Relaxed point defects in Ga8As7P (F-43m)

Each is one defect in a periodic cell, named by the atoms that it adds and removes. Nearby atoms may have rearranged, and its site needn't be the most stable one. Unless it was free, the lattice is the bulk crystal's, which may come from another functional.

One Ga vacancy (As28Ga31P4, net moment 1.5 μB), relaxed in r2SCAN:
63
Lattice="0 11.2783 0 -11.2783 0 0 -11.2783 11.2783 11.2783" pbc="T T T"
P -5.649 0.005 0.005
As -2.803 2.816 0.005
P -11.271 5.627 0.005
As -5.648 5.628 -0.001
As -8.46 8.473 0.005
As -11.149 0.126 0.126
As -8.587 2.689 0.132
Ga -4.253 1.384 1.384
Ga -12.603 4.203 1.415
Ga -7.103 4.173 1.38
Ga -9.891 7.023 1.384
Ga -4.226 7.05 1.412
Ga -12.636 9.918 1.378
Ga -7.073 9.951 1.415
As -11.145 2.689 2.689
As -8.587 11.41 2.689
As -5.649 2.817 2.817
As -14.085 5.625 2.819
As -8.459 5.627 2.817
As -11.271 8.473 2.816
As -5.651 8.469 2.819
As -14.081 11.283 2.816
Ga -9.896 4.173 4.173
Ga -12.682 7.052 4.219
Ga -4.224 9.872 4.219
Ga -9.861 9.951 4.203
Ga -12.603 12.693 4.203
Ga -7.103 12.658 4.173
Ga -4.256 4.25 4.25
Ga -7.026 7.02 4.25
As -11.277 5.628 5.628
P -5.638 5.638 5.638
As -14.095 8.459 5.64
As -8.457 8.469 5.625
P -11.271 11.283 5.627
As -5.648 11.277 5.628
As -14.085 14.097 5.625
As -8.459 14.095 5.627
Ga -15.533 7.021 7.021
Ga -12.651 9.903 7.019
Ga -9.891 12.663 7.023
Ga -7.026 15.529 7.02
Ga -9.864 7.05 7.05
Ga -7.057 9.872 7.052
Ga -15.504 12.69 7.05
Ga -12.682 15.498 7.052
As -16.914 8.46 8.46
As -11.279 8.468 8.468
As -19.738 11.283 8.473
As -14.086 11.276 8.468
As -16.929 14.097 8.469
As -11.271 14.094 8.473
As -19.735 16.904 8.469
As -14.095 16.919 8.459
Ga -21.176 9.918 9.918
Ga -15.535 9.903 9.903
Ga -12.636 12.656 9.918
Ga -15.502 15.498 9.872
Ga -18.335 18.331 9.872
Ga -12.651 18.297 9.903
Ga -18.351 12.693 9.951
Ga -21.139 15.481 9.951
As -14.086 19.747 11.276
